Relaxed structures from a DFT study of these cases:
- rutile TiO2 with 2 Y for Ti and 1 O vacancy in 24 formula units; lowest arrangement found, stress-free
- anatase TiO2 with 2 Y for Ti and 1 O vacancy in 24 formula units; lowest arrangement found, stress-free

They can include metastable forms, forms that only their symmetry keeps from distorting, and reference structures, such as a clean host or a free molecule. Many lattices were held, and may come from another functional. Learned potentials proposed many of the starting structures, and made any amorphous part.

A crystal, started in the rutile structure (47 O, 22 Ti and 2 Y atoms), loosely relaxed in PBEsol with the lattice free:
71
Lattice="-0.0107 0.0101 8.9875 9.3023 0.2277 -0.0109 0.2276 9.3531 0.0104" pbc="T T T"
O 6.032 1.437 0.028
O 1.637 6.258 0.019
O 3.419 8.052 0.013
Ti 4.426 4.449 0.079
Ti 4.876 9.46 0.082
O 8.249 5.803 1.177
O 0.927 3.703 1.253
O 3.711 0.966 1.491
O 8.369 1.049 1.48
O 5.61 3.867 1.483
O 3.92 5.703 1.484
Ti 2.431 7.073 1.463
O 5.751 8.445 1.46
O 1.101 8.496 1.512
Ti 2.237 2.36 1.563
Ti 6.9 2.367 1.556
Ti 7.366 7.447 1.591
O 6.02 1.444 2.927
O 3.087 3.283 2.95
Ti 4.975 5.015 2.914
Ti 0.041 0.095 3.02
O 1.352 1.476 3.008
O 7.831 3.242 2.959
Y 9.304 4.945 2.961
O 1.647 6.274 2.997
O 6.378 6.273 2.994
O 3.442 8.072 2.997
O 8.184 8.105 3.034
Ti 4.572 0.148 3.072
O 5.594 3.783 4.186
O 3.927 5.761 4.302
Ti 2.634 7.138 4.39
O 3.712 0.981 4.493
O 8.397 1.104 4.479
Ti 2.381 2.511 4.492
Ti 6.977 2.489 4.506
Ti 7.117 7.173 4.527
O 1.142 8.507 4.503
O 5.749 8.576 4.48
O 0.971 3.749 4.711
O 8.521 5.908 4.746
O 8.118 8.258 5.911
Ti 0.123 0.044 5.976
O 1.412 1.423 5.992
O 5.975 1.508 5.985
O 3.216 3.2 6.031
O 7.598 3.389 5.993
Y 4.921 4.748 6.023
O 1.708 6.154 6.021
O 6.343 6.465 6.05
O 3.484 7.99 5.999
Ti 0.371 4.94 6.066
Ti 4.807 9.363 6.062
Ti 7.399 7.468 7.314
Ti 2.286 2.293 7.421
Ti 6.884 2.345 7.423
O 3.709 0.944 7.487
O 8.367 1.095 7.467
O 0.914 3.742 7.48
O 8.496 5.856 7.476
O 1.079 8.458 7.476
O 5.771 8.535 7.52
Ti 2.593 7.088 7.617
O 3.918 5.72 7.741
O 5.604 3.767 7.821
O 1.373 1.382 8.949
Ti 9.066 4.627 8.886
Ti 0.051 0.086 8.975
O 3.154 3.184 8.986
O 7.863 3.296 8.962
O 8.029 8.142 8.974

A crystal, started in the rutile structure (47 O, 22 Ti and 2 Y atoms), relaxed in PBEsol with the lattice free:
71
Lattice="-0.0108 0.0149 8.9979 9.2986 -0.2108 -0.0113 -0.2105 9.3269 0.0154" pbc="T T T"
O 5.956 5.967 0.008
Ti -0.073 9.263 0.099
Ti 2.114 6.903 1.412
O 5.526 8.295 1.413
O 3.984 0.727 1.487
O 8.574 0.661 1.485
Y 6.804 2.101 1.498
Y 2.353 2.278 1.509
O 5.222 3.709 1.487
O 0.667 3.807 1.521
O 8.205 5.37 1.478
O 3.508 5.548 1.524
Ti 6.933 6.768 1.467
O 0.831 8.413 1.486
Ti 9.049 4.5 2.936
Ti 4.422 4.699 2.908
Ti 4.693 8.946 2.867
O 5.899 6.006 2.98
O 1.251 6.113 2.989
O 7.717 7.722 2.975
O 3.1 7.923 3.035
Ti 0.022 0.057 3.092
O 7.77 3.146 3.189
O 5.817 1.242 3.3
O 1.458 1.339 3.273
O 3.159 3.289 3.27
Ti 2.183 6.952 4.428
O 8.443 0.607 4.497
O 5.421 3.769 4.517
O 0.715 3.887 4.51
O 8.229 5.471 4.488
O 3.573 5.613 4.509
Ti 6.904 6.77 4.481
O 5.349 8.284 4.528
O 0.723 8.352 4.528
Ti 6.63 2.438 4.57
Ti 1.982 2.615 4.565
Ti -0.169 9.267 5.945
O 5.985 1.268 5.979
O 1.418 1.386 5.962
O 7.78 3.098 5.967
O 3.17 3.174 5.961
Ti 4.459 4.706 6.023
O 5.932 5.999 5.977
O 1.275 6.103 5.983
O 7.701 7.724 6.008
O 3.068 7.922 5.964
Ti 9.169 4.544 6.06
Ti 4.702 8.969 6.14
O 3.794 0.709 7.405
O 8.422 0.666 7.437
Ti 2.498 2.05 7.394
Ti 7.163 1.964 7.4
O 5.399 3.813 7.44
O 0.753 3.855 7.441
Ti 2.125 7.061 7.432
O 8.253 5.423 7.485
O 3.589 5.585 7.454
Ti 6.908 6.757 7.507
O 5.424 8.181 7.532
O 0.75 8.346 7.472
O 6.002 1.205 8.69
O 3.171 3.22 8.713
O 1.414 1.307 8.753
O 7.819 3.094 8.793
Ti -0.083 4.554 8.943
Ti 4.537 4.551 8.851
Ti 4.64 -0.079 8.991
O 1.256 6.094 8.985
O 7.764 7.704 8.978
O 3.07 7.846 8.982

A crystal, started in the rutile structure (47 O, 22 Ti and 2 Y atoms), relaxed in r2SCAN+rVV10 with the lattice free:
71
Lattice="-0.0103 0.0133 9.0382 9.2713 -0.1808 -0.0108 -0.1807 9.2871 0.0138" pbc="T T T"
Ti -0.049 9.224 0.086
Ti 2.131 6.878 1.439
O 5.536 8.272 1.42
O 3.972 0.731 1.485
O 8.559 0.691 1.498
Y 6.795 2.108 1.506
Y 2.347 2.266 1.517
O 5.228 3.713 1.488
O 0.681 3.793 1.524
O 8.203 5.377 1.482
O 3.522 5.534 1.531
Ti 6.926 6.762 1.474
O 0.854 8.38 1.487
Ti 4.429 4.69 2.933
Ti 4.697 8.919 2.876
Ti 9.039 4.517 2.956
O 5.905 6.001 2.99
O 1.268 6.089 3.002
O 7.718 7.717 2.989
O 3.106 7.897 3.044
Ti 0.013 0.056 3.108
O 7.772 3.154 3.196
O 5.798 1.247 3.311
O 1.471 1.317 3.294
O 3.18 3.269 3.28
O 8.398 0.661 4.511
O 5.445 3.759 4.533
O 0.743 3.864 4.526
O 8.23 5.474 4.512
O 3.592 5.594 4.532
Ti 6.898 6.774 4.506
Ti 2.181 6.944 4.469
O 5.35 8.258 4.549
Ti 6.654 2.414 4.582
Ti 2.006 2.591 4.58
O 0.73 8.314 4.555
O 5.958 1.289 6.003
O 1.412 1.386 5.987
O 7.776 3.109 5.992
O 3.186 3.161 5.981
Ti 4.482 4.685 6.038
O 5.946 5.98 6.006
O 1.299 6.071 6.01
O 7.694 7.727 6.03
O 3.072 7.905 5.984
Ti -0.161 9.256 5.986
Ti 9.164 4.538 6.083
Ti 4.696 8.96 6.16
O 3.763 0.731 7.449
Ti 7.104 2.022 7.443
Ti 2.464 2.089 7.435
O 8.377 0.708 7.466
O 0.786 3.813 7.471
O 5.422 3.779 7.479
O 8.264 5.428 7.511
O 3.611 5.57 7.476
Ti 6.915 6.755 7.54
Ti 2.144 7.018 7.482
O 5.423 8.165 7.55
O 0.763 8.315 7.499
O 5.981 1.218 8.732
O 1.398 1.312 8.79
O 7.808 3.117 8.835
O 3.173 3.226 8.761
Ti 4.556 4.538 8.892
Ti 4.616 -0.07 9.018
Ti -0.053 4.531 8.983
O 5.952 5.972 9.037
O 1.277 6.066 9.021
O 7.762 7.701 9.016
O 3.084 7.816 9.016

A crystal, started in the rutile structure (47 O, 22 Ti and 2 Y atoms), relaxed in LDA with the lattice free:
71
Lattice="-0.0081 0.0101 8.9419 9.1922 -0.1573 -0.0085 -0.1575 9.1967 0.0104" pbc="T T T"
Ti -0.027 9.131 0.07
O 8.163 5.349 1.448
Ti 2.125 6.821 1.436
O 5.508 8.2 1.371
O 3.944 0.735 1.496
O 8.476 0.707 1.479
Y 6.732 2.091 1.487
Y 2.352 2.261 1.504
O 5.194 3.678 1.475
O 0.701 3.754 1.509
O 3.514 5.483 1.498
Ti 6.893 6.722 1.46
O 0.854 8.292 1.478
Ti 4.686 8.825 2.832
Ti 8.972 4.497 2.924
Ti 4.402 4.661 2.924
O 1.273 6.025 2.97
O 5.869 5.958 2.953
O 7.662 7.672 2.957
O 3.1 7.813 2.996
Ti 0.004 0.07 3.072
O 1.462 1.305 3.249
O 7.715 3.14 3.151
O 5.773 1.224 3.277
O 3.171 3.239 3.255
Ti 2.171 6.892 4.429
O 8.312 0.7 4.466
Ti 6.633 2.373 4.527
Ti 1.995 2.56 4.531
O 5.414 3.724 4.48
O 0.743 3.825 4.468
O 8.178 5.442 4.465
O 3.583 5.543 4.483
Ti 6.842 6.737 4.461
O 0.739 8.239 4.5
O 5.319 8.181 4.501
O 5.914 1.281 5.939
O 1.393 1.374 5.921
O 3.172 3.138 5.916
O 7.724 3.102 5.924
O 5.912 5.931 5.943
O 1.305 6.009 5.941
O 3.064 7.829 5.916
Ti -0.146 9.168 5.94
Ti 9.097 4.516 6.012
Ti 4.477 4.617 5.971
O 7.636 7.679 5.965
Ti 4.671 8.888 6.102
O 3.728 0.734 7.353
O 8.307 0.73 7.399
Ti 7.032 2.048 7.367
Ti 2.423 2.094 7.356
O 5.403 3.739 7.398
O 0.806 3.754 7.383
O 8.215 5.389 7.437
O 3.596 5.525 7.401
Ti 2.167 6.926 7.409
O 0.769 8.238 7.412
Ti 6.865 6.7 7.46
O 5.388 8.093 7.489
O 5.914 1.233 8.629
O 1.397 1.301 8.709
O 3.161 3.206 8.662
O 7.749 3.108 8.751
Ti 4.536 4.508 8.822
Ti 4.563 -0.051 8.916
Ti -0.025 4.482 8.888
O 5.92 5.918 8.942
O 1.287 6.002 8.916
O 7.713 7.646 8.913
O 3.065 7.757 8.921

A crystal, started in the anatase structure (47 O, 22 Ti and 2 Y atoms), loosely relaxed in PBEsol with the lattice free:
71
Lattice="0.0011 7.5751 0.0055 -0.0145 0.0067 9.7791 11.4178 0.0017 -0.0175" pbc="T T T"
O 3.874 1.931 0.237
O 3.771 5.715 0.224
O 11.331 1.927 0.343
O 7.588 1.927 0.405
O 7.555 5.715 0.445
O 11.399 5.715 0.397
O 3.811 3.724 1.843
O 11.354 0.034 1.944
O 3.822 0.137 1.851
O 11.353 3.818 1.946
O 7.65 3.857 1.989
O 7.647 7.571 1.992
Ti 3.848 1.931 2.327
Ti 11.319 5.713 2.3
Ti 0.022 1.925 2.388
Ti 7.633 1.927 2.37
Ti 7.458 5.714 2.426
Y 3.541 5.718 2.471
O 1.872 1.924 2.65
O 5.76 1.93 2.788
O 9.445 1.924 2.79
O 5.725 5.711 2.951
O 9.687 5.714 3.142
O 1.418 5.711 3.379
O 3.931 1.936 4.292
O 11.257 1.93 4.28
O 7.611 1.927 4.4
O 7.545 5.718 4.504
O 3.766 5.713 4.72
Ti 5.731 1.929 4.804
Ti 9.476 1.928 4.812
Y 1.884 1.921 4.92
Ti 5.662 5.716 4.998
Ti 9.241 5.716 4.987
O 5.708 0.039 5.304
O 9.54 0.015 5.317
O 5.715 3.816 5.309
O 9.539 3.841 5.32
Ti 2.046 5.709 5.265
O 1.54 3.961 5.559
O 1.538 7.456 5.559
O 5.731 1.925 6.857
O 9.493 1.927 6.859
O 5.726 5.715 6.905
O 9.462 5.715 6.919
O 1.916 1.92 7.159
O 2.036 5.71 7.197
Ti 5.681 0.069 7.322
Ti 9.469 0.059 7.328
Ti 5.683 3.774 7.324
Ti 9.469 3.795 7.329
Ti 1.843 0.043 7.49
Ti 1.845 3.771 7.49
O 7.603 0.048 7.744
O 3.813 0.08 7.71
O 3.815 3.781 7.711
O 7.604 3.802 7.747
O 11.352 0.016 7.797
O 11.352 3.833 7.797
O 5.723 0.025 9.291
O 9.459 0.019 9.331
O 5.725 3.846 9.293
O 9.46 3.854 9.333
O 1.855 0.054 9.412
O 1.853 3.81 9.411
Ti 3.838 0.11 9.696
Ti 11.37 0.072 9.746
Ti 11.373 3.802 9.746
Ti 3.839 3.893 9.695
Ti 7.599 0.033 9.756
Ti 7.601 3.836 9.758

A crystal, started in the anatase structure (Ti22Y2O47), relaxed in PBEsol with the lattice free:
{"group": "Pm", "cell": {"a": 7.582, "b": 11.369, "c": 9.811, "beta": 90.11}, "sites": [["O", "1a", 0.0031, 0, 0.9503], ["O", "1a", 0.2506, 0, 0.7147], ["O", "1a", 0.2509, 0, 0.3241], ["O", "1a", 0.498, 0, 0.9497], ["O", "1a", 0.5022, 0, 0.5467], ["O", "1a", 0.7496, 0, 0.2956], ["O", "1a", 0.7509, 0, 0.7044], ["O", "1a", 0.9988, 0, 0.5466], ["O", "1b", 0.25, 0.5, 0.0405], ["O", "1b", 0.5015, 0.5, 0.2008], ["O", "1b", 0.5122, 0.5, 0.7957], ["O", "1b", 0.7499, 0.5, 0.0444], ["O", "1b", 0.7501, 0.5, 0.455], ["O", "1b", 0.9893, 0.5, 0.7962], ["O", "1b", 0.999, 0.5, 0.2009], ["O", "2c", 0.0008, 0.3447, 0.5504], ["O", "2c", 0.2502, 0.1702, 0.4914], ["O", "2c", 0.2503, 0.3674, 0.34], ["O", "2c", 0.2505, 0.3398, 0.7202], ["O", "2c", 0.2505, 0.1689, 0.0275], ["O", "2c", 0.4999, 0.3449, 0.5504], ["O", "2c", 0.5017, 0.168, 0.788], ["O", "2c", 0.5041, 0.3348, 0.9539], ["O", "2c", 0.5164, 0.1745, 0.1905], ["O", "2c", 0.7495, 0.1613, 0.0285], ["O", "2c", 0.7497, 0.1682, 0.4541], ["O", "2c", 0.7504, 0.3352, 0.2978], ["O", "2c", 0.7508, 0.3302, 0.7055], ["O", "2c", 0.9833, 0.1738, 0.192], ["O", "2c", 0.9957, 0.3346, 0.9544], ["O", "2c", 0.9972, 0.1679, 0.7886], ["Ti", "1a", 0.0019, 0, 0.7507], ["Ti", "1a", 0.2504, 0, 0.5122], ["Ti", "1a", 0.5044, 0, 0.7503], ["Ti", "1a", 0.7503, 0, 0.5006], ["Ti", "1b", 0.2503, 0.5, 0.2354], ["Ti", "1b", 0.5052, 0.5, 0.9965], ["Ti", "1b", 0.7501, 0.5, 0.2505], ["Ti", "1b", 0.994, 0.5, 0.9969], ["Ti", "2c", 0.2502, 0.3203, 0.5284], ["Ti", "2c", 0.4903, 0.1655, 0.9926], ["Ti", "2c", 0.5081, 0.3337, 0.7551], ["Ti", "2c", 0.7497, 0.1664, 0.2464], ["Ti", "2c", 0.7503, 0.3347, 0.5005], ["Ti", "2c", 0.9879, 0.1652, 0.9934], ["Ti", "2c", 0.995, 0.3336, 0.7556], ["Y", "2c", 0.2502, 0.1789, 0.2569]]}

A crystal, started in the anatase structure (Ti22Y2O47), relaxed in r2SCAN+rVV10 with the lattice free:
{"group": "Pm", "cell": {"a": 7.592, "b": 11.377, "c": 9.803, "beta": 90.12}, "sites": [["O", "1a", 0.0031, 0, 0.9504], ["O", "1a", 0.2506, 0, 0.7149], ["O", "1a", 0.2507, 0, 0.3241], ["O", "1a", 0.4977, 0, 0.9498], ["O", "1a", 0.5022, 0, 0.5464], ["O", "1a", 0.7494, 0, 0.2954], ["O", "1a", 0.7509, 0, 0.7048], ["O", "1a", 0.9988, 0, 0.5463], ["O", "1b", 0.2499, 0.5, 0.04], ["O", "1b", 0.5014, 0.5, 0.201], ["O", "1b", 0.5132, 0.5, 0.7957], ["O", "1b", 0.7498, 0.5, 0.0443], ["O", "1b", 0.7502, 0.5, 0.4552], ["O", "1b", 0.9885, 0.5, 0.7961], ["O", "1b", 0.999, 0.5, 0.201], ["O", "2c", 0.001, 0.3451, 0.5502], ["O", "2c", 0.2502, 0.3678, 0.3402], ["O", "2c", 0.2503, 0.1705, 0.4924], ["O", "2c", 0.2503, 0.1693, 0.0265], ["O", "2c", 0.2506, 0.3404, 0.7207], ["O", "2c", 0.4998, 0.3452, 0.5503], ["O", "2c", 0.5015, 0.168, 0.7876], ["O", "2c", 0.5046, 0.3348, 0.9542], ["O", "2c", 0.5164, 0.1742, 0.1908], ["O", "2c", 0.7494, 0.1612, 0.0278], ["O", "2c", 0.7497, 0.1683, 0.4546], ["O", "2c", 0.7503, 0.3352, 0.2974], ["O", "2c", 0.7509, 0.33, 0.7057], ["O", "2c", 0.9828, 0.1735, 0.1921], ["O", "2c", 0.995, 0.3346, 0.9547], ["O", "2c", 0.9975, 0.168, 0.7882], ["Ti", "1a", 0.0022, 0, 0.7504], ["Ti", "1a", 0.2505, 0, 0.512], ["Ti", "1a", 0.5046, 0, 0.7501], ["Ti", "1a", 0.7505, 0, 0.5006], ["Ti", "1b", 0.2503, 0.5, 0.2355], ["Ti", "1b", 0.5052, 0.5, 0.9968], ["Ti", "1b", 0.7502, 0.5, 0.2505], ["Ti", "1b", 0.9937, 0.5, 0.9971], ["Ti", "2c", 0.2503, 0.3206, 0.5288], ["Ti", "2c", 0.4906, 0.1654, 0.9924], ["Ti", "2c", 0.5086, 0.3339, 0.7552], ["Ti", "2c", 0.7494, 0.1663, 0.2461], ["Ti", "2c", 0.7504, 0.3347, 0.5004], ["Ti", "2c", 0.9881, 0.1651, 0.9932], ["Ti", "2c", 0.9948, 0.3338, 0.7557], ["Y", "2c", 0.2499, 0.1794, 0.2568]]}

A crystal, started in the anatase structure (Ti22Y2O47), relaxed in LDA with the lattice free:
{"group": "Pm", "cell": {"a": 7.518, "b": 11.274, "c": 9.732, "beta": 90.03}, "sites": [["O", "1a", 0.0028, 0, 0.9503], ["O", "1a", 0.25, 0, 0.7149], ["O", "1a", 0.2501, 0, 0.3237], ["O", "1a", 0.4972, 0, 0.9502], ["O", "1a", 0.5016, 0, 0.5464], ["O", "1a", 0.7496, 0, 0.2946], ["O", "1a", 0.75, 0, 0.7045], ["O", "1a", 0.9981, 0, 0.5464], ["O", "1b", 0.2498, 0.5, 0.0395], ["O", "1b", 0.501, 0.5, 0.2009], ["O", "1b", 0.5124, 0.5, 0.7957], ["O", "1b", 0.7497, 0.5, 0.455], ["O", "1b", 0.7498, 0.5, 0.0444], ["O", "1b", 0.9875, 0.5, 0.7958], ["O", "1b", 0.9988, 0.5, 0.2009], ["O", "2c", 0.0003, 0.3456, 0.5502], ["O", "2c", 0.2498, 0.1702, 0.4921], ["O", "2c", 0.2498, 0.1682, 0.0274], ["O", "2c", 0.2499, 0.3674, 0.3402], ["O", "2c", 0.2499, 0.3401, 0.721], ["O", "2c", 0.4993, 0.3456, 0.5502], ["O", "2c", 0.502, 0.1679, 0.7882], ["O", "2c", 0.5043, 0.3346, 0.9543], ["O", "2c", 0.5157, 0.1767, 0.1911], ["O", "2c", 0.7496, 0.1598, 0.0299], ["O", "2c", 0.7496, 0.1681, 0.4542], ["O", "2c", 0.7499, 0.3352, 0.2975], ["O", "2c", 0.75, 0.3294, 0.7053], ["O", "2c", 0.9837, 0.1764, 0.1914], ["O", "2c", 0.9953, 0.3345, 0.9545], ["O", "2c", 0.9973, 0.1679, 0.7883], ["Ti", "1a", 0.2498, 0, 0.5124], ["Ti", "1a", 0.502, 0, 0.7503], ["Ti", "1a", 0.7498, 0, 0.5001], ["Ti", "1a", 0.999, 0, 0.7503], ["Ti", "1b", 0.2499, 0.5, 0.235], ["Ti", "1b", 0.5053, 0.5, 0.9967], ["Ti", "1b", 0.7499, 0.5, 0.2506], ["Ti", "1b", 0.9941, 0.5, 0.9968], ["Ti", "2c", 0.2498, 0.321, 0.5284], ["Ti", "2c", 0.4978, 0.1654, 0.9931], ["Ti", "2c", 0.5067, 0.3338, 0.7551], ["Ti", "2c", 0.7497, 0.1664, 0.2452], ["Ti", "2c", 0.7498, 0.3345, 0.5002], ["Ti", "2c", 0.9936, 0.3337, 0.7552], ["Ti", "2c", 0.9964, 0.1653, 0.9933], ["Y", "2c", 0.2498, 0.1793, 0.2574]]}
